Relaxed structures: Pm-3m MgPd(110) on Pm-3m MgAu(111)

5 cells of MgPd(110) on 4 of MgAu(111), with [1-10] along [10-1]; the film is strained by +3.5% and +1.4% in the plane and −1.5% along its normal. The learned potential PET-MAD placed the film on the substrate, for up to three pairs of terminations. DFT then relaxed up to 6 Å on each side of the interface, with the rest of the substrate held and the rest of the film rigid, and the same atoms of each slab alone.

The interface (28 Au, 58 Mg and 30 Pd atoms), relaxed in r2SCAN+rVV10:
116
Lattice="4.6009 0 0 0 15.9379 0 0 0 38.4" pbc="T T F"
Mg 4.6 2.656 6.741
Mg 2.3 6.64 6.741
Mg 4.6 10.625 6.741
Mg 2.3 14.609 6.741
Au 2.303 1.327 7.604
Au 0.002 5.312 7.604
Au 2.303 9.296 7.604
Au 0.002 13.281 7.604
Mg 4.6 0 8.492
Mg 2.3 3.984 8.492
Mg 4.6 7.968 8.492
Mg 2.3 11.953 8.492
Au 4.599 2.655 9.533
Au 2.299 6.639 9.533
Au 4.599 10.624 9.533
Au 2.299 14.608 9.533
Mg 2.301 1.327 10.414
Mg 0.001 5.312 10.414
Mg 2.301 9.296 10.414
Mg 0.001 13.281 10.414
Au 4.6 -0.001 11.346
Au 2.299 3.983 11.346
Au 4.6 7.968 11.346
Au 2.299 11.952 11.346
Mg 0 2.656 12.307
Mg 2.3 6.641 12.307
Mg 0 10.625 12.307
Mg 2.3 14.61 12.307
Au 2.3 1.328 13.246
Au 0 5.313 13.246
Au 2.3 9.297 13.246
Au 0 13.282 13.246
Mg 0 0.001 14.199
Mg 2.347 3.984 14.157
Mg 4.587 7.952 14.215
Mg 2.263 11.948 14.182
Au 4.524 10.597 15.119
Au 0.12 2.665 15.169
Au 2.302 6.623 15.174
Au 2.256 14.592 15.166
Mg 2.425 1.316 15.983
Mg 0.034 5.336 16.009
Mg 2.174 9.276 15.989
Mg 4.556 13.269 15.981
Au 2.356 3.994 16.902
Au 2.276 11.968 16.978
Au 0.149 15.923 17.026
Au 4.359 7.968 17.085
Mg 4.497 10.692 18.003
Mg 0.326 2.617 18.072
Mg 2.493 14.629 18.075
Mg 1.91 6.646 18.243
Au 2.656 1.365 18.643
Au 2.152 9.398 18.627
Au 0.248 13.312 18.632
Au 4.188 5.184 18.665
Pd 1.174 11.235 20.598
Mg 3.662 0.05 20.704
Mg 3.477 3.33 20.653
Pd 1.35 5.01 20.727
Pd 1.131 1.788 20.8
Mg 3.604 6.577 20.835
Pd 1.277 8.044 20.81
Mg 3.607 9.658 20.824
Mg 3.448 12.804 20.76
Pd 1.361 14.5 20.806
Mg 1.273 0.152 22.924
Pd 3.575 1.742 22.887
Mg 1.257 3.351 22.899
Pd 3.552 4.891 22.925
Mg 1.284 9.712 22.896
Pd 3.568 11.288 22.948
Mg 1.243 12.858 22.881
Pd 3.551 14.475 22.919
Mg 1.285 6.497 22.953
Pd 3.604 8.106 22.993
Mg 3.572 0.14 25.087
Pd 1.281 1.735 25.099
Mg 3.571 3.309 25.091
Pd 1.263 4.904 25.112
Mg 3.579 6.492 25.112
Pd 1.289 8.112 25.113
Mg 3.579 9.707 25.117
Pd 1.272 11.296 25.097
Mg 3.569 12.894 25.099
Pd 1.262 14.474 25.091
Mg 1.278 0.135 27.275
Pd 3.579 1.728 27.275
Mg 1.278 3.322 27.275
Pd 3.579 4.916 27.275
Mg 1.278 6.51 27.275
Pd 3.579 8.104 27.275
Mg 1.278 9.697 27.275
Pd 3.579 11.291 27.275
Mg 1.278 12.885 27.275
Pd 3.579 14.479 27.275
Mg 3.577 0.135 29.429
Mg 3.577 3.323 29.429
Mg 3.577 6.51 29.429
Mg 3.577 9.698 29.429
Mg 3.577 12.885 29.429
Pd 1.273 1.728 29.46
Pd 1.273 4.916 29.46
Pd 1.273 8.103 29.46
Pd 1.273 11.291 29.46
Pd 1.273 14.478 29.46
Pd 3.57 1.73 31.49
Pd 3.57 4.918 31.49
Pd 3.57 8.105 31.49
Pd 3.57 11.293 31.49
Pd 3.57 14.48 31.49
Mg 1.273 0.137 31.685
Mg 1.273 3.324 31.685
Mg 1.273 6.512 31.685
Mg 1.273 9.699 31.685
Mg 1.273 12.887 31.685

The strained slab of Pm-3m MgPd(110) alone (30 Mg and 30 Pd atoms), relaxed in r2SCAN+rVV10:
60
Lattice="4.6009 0 0 0 15.9379 0 0 0 24" pbc="T T F"
Mg 3.579 0.135 6.452
Mg 3.579 3.323 6.452
Mg 3.579 6.511 6.452
Mg 3.579 9.698 6.452
Mg 3.579 12.886 6.452
Pd 1.278 1.729 6.701
Pd 1.278 4.917 6.701
Pd 1.278 8.104 6.701
Pd 1.278 11.292 6.701
Pd 1.278 14.479 6.701
Pd 3.58 1.729 8.698
Pd 3.58 4.916 8.698
Pd 3.58 8.104 8.698
Pd 3.58 11.291 8.698
Pd 3.58 14.479 8.698
Mg 1.28 0.135 8.769
Mg 1.28 3.322 8.769
Mg 1.28 6.51 8.769
Mg 1.28 9.698 8.769
Mg 1.28 12.885 8.769
Mg 3.58 0.135 10.897
Pd 1.28 1.729 10.932
Mg 3.58 3.322 10.897
Pd 1.28 4.916 10.932
Mg 3.58 6.51 10.897
Pd 1.28 8.104 10.932
Mg 3.58 9.698 10.897
Pd 1.28 11.291 10.932
Mg 3.58 12.885 10.897
Pd 1.28 14.479 10.932
Mg 1.28 0.135 13.086
Pd 3.581 1.729 13.086
Mg 1.28 3.322 13.086
Pd 3.581 4.916 13.086
Mg 1.28 6.51 13.086
Pd 3.581 8.104 13.086
Mg 1.28 9.697 13.086
Pd 3.581 11.291 13.086
Mg 1.28 12.885 13.086
Pd 3.581 14.479 13.086
Mg 3.579 0.135 15.239
Mg 3.579 3.323 15.239
Mg 3.579 6.51 15.239
Mg 3.579 9.698 15.239
Mg 3.579 12.886 15.239
Pd 1.275 1.728 15.271
Pd 1.275 4.916 15.271
Pd 1.275 8.103 15.271
Pd 1.275 11.291 15.271
Pd 1.275 14.478 15.271
Pd 3.572 1.73 17.301
Pd 3.572 4.918 17.301
Pd 3.572 8.105 17.301
Pd 3.572 11.293 17.301
Pd 3.572 14.48 17.301
Mg 1.275 0.137 17.496
Mg 1.275 3.324 17.496
Mg 1.275 6.512 17.496
Mg 1.275 9.7 17.496
Mg 1.275 12.887 17.496

The interface (28 Au, 58 Mg and 30 Pd atoms), relaxed in r2SCAN+rVV10:
116
Lattice="4.6009 0 0 0 15.9379 0 0 0 38.4" pbc="T T F"
Au 2.302 1.326 6.847
Au 0.001 5.311 6.847
Au 2.302 9.295 6.847
Au 0.001 13.28 6.847
Mg 0.001 0 7.463
Mg 2.302 3.984 7.463
Mg 0.001 7.968 7.463
Mg 2.302 11.953 7.463
Au 0 2.657 8.32
Au 2.301 6.641 8.32
Au 0 10.626 8.32
Au 2.301 14.61 8.32
Mg 2.301 1.328 9.452
Mg 0 5.313 9.452
Mg 2.301 9.297 9.452
Mg 0 13.282 9.452
Au 0 -0.001 10.328
Au 2.3 3.984 10.328
Au 0 7.968 10.328
Au 2.3 11.953 10.328
Mg 0.001 2.656 11.226
Mg 2.301 6.641 11.226
Mg 0.001 10.625 11.226
Mg 2.301 14.61 11.226
Au 2.3 1.328 12.2
Au 0 5.313 12.2
Au 2.3 9.297 12.2
Au 0 13.282 12.2
Mg 0 0 13.139
Mg 2.3 3.984 13.139
Mg 0 7.969 13.139
Mg 2.3 11.953 13.139
Au 4.595 2.678 14.032
Au 2.318 6.647 14.015
Au 4.592 10.632 14.12
Au 2.307 14.611 14.113
Mg 2.298 1.326 15.065
Mg 4.598 5.322 15.087
Mg 2.309 9.33 15.084
Mg 0.007 13.275 15.123
Au 2.29 11.978 15.84
Au 2.275 3.99 15.93
Au 0.025 8.015 15.855
Au 0.018 15.896 15.866
Mg 2.312 6.697 16.732
Mg 4.54 2.629 16.764
Mg 0.025 10.596 16.974
Mg 2.384 14.637 16.99
Au 2.452 1.494 18.046
Au 3.921 5.206 18.21
Au 2.474 9.162 18.152
Au 0.044 13.329 18.191
Mg 0.224 0.148 18.539
Mg 0.239 7.731 18.518
Mg 2.307 11.87 18.463
Mg 1.588 4.031 18.586
Pd 0.907 2.168 20.488
Pd 0.855 5.556 20.606
Mg 3.079 7.017 20.572
Mg 3.311 10.19 20.604
Mg 3.256 13.497 20.637
Mg 3.106 0.68 20.694
Mg 3.368 3.818 20.679
Pd 0.939 11.88 20.686
Pd 0.918 14.946 20.734
Pd 0.97 8.718 20.751
Mg 0.968 3.854 22.739
Mg 0.916 0.688 22.801
Pd 3.259 2.27 22.845
Pd 3.216 5.472 22.812
Mg 0.922 7.059 22.822
Pd 3.262 8.648 22.814
Pd 3.236 11.832 22.798
Mg 0.952 10.272 22.854
Mg 0.936 13.414 22.865
Pd 3.219 15.012 22.852
Mg 3.239 0.683 25.008
Pd 0.95 2.282 24.988
Mg 3.246 3.876 24.99
Pd 0.932 5.448 24.985
Mg 3.24 7.054 24.996
Pd 0.953 8.646 25.011
Mg 3.246 10.238 24.992
Pd 0.936 11.835 25.027
Mg 3.239 13.419 25.003
Pd 0.937 15.032 25.012
Mg 0.943 0.679 27.176
Pd 3.244 2.273 27.176
Mg 0.943 3.867 27.176
Pd 3.244 5.461 27.176
Mg 0.943 7.054 27.176
Pd 3.244 8.648 27.176
Mg 0.943 10.242 27.176
Pd 3.244 11.836 27.176
Mg 0.943 13.43 27.176
Pd 3.244 15.023 27.176
Mg 3.242 0.68 29.329
Mg 3.242 3.867 29.329
Mg 3.242 7.055 29.329
Mg 3.242 10.243 29.329
Mg 3.242 13.43 29.329
Pd 0.939 2.273 29.361
Pd 0.939 5.46 29.361
Pd 0.939 8.648 29.361
Pd 0.939 11.835 29.361
Pd 0.939 15.023 29.361
Pd 3.236 2.275 31.391
Pd 3.236 5.462 31.391
Pd 3.236 8.65 31.391
Pd 3.236 11.837 31.391
Pd 3.236 15.025 31.391
Mg 0.939 0.681 31.586
Mg 0.939 3.869 31.586
Mg 0.939 7.057 31.586
Mg 0.939 10.244 31.586
Mg 0.939 13.432 31.586
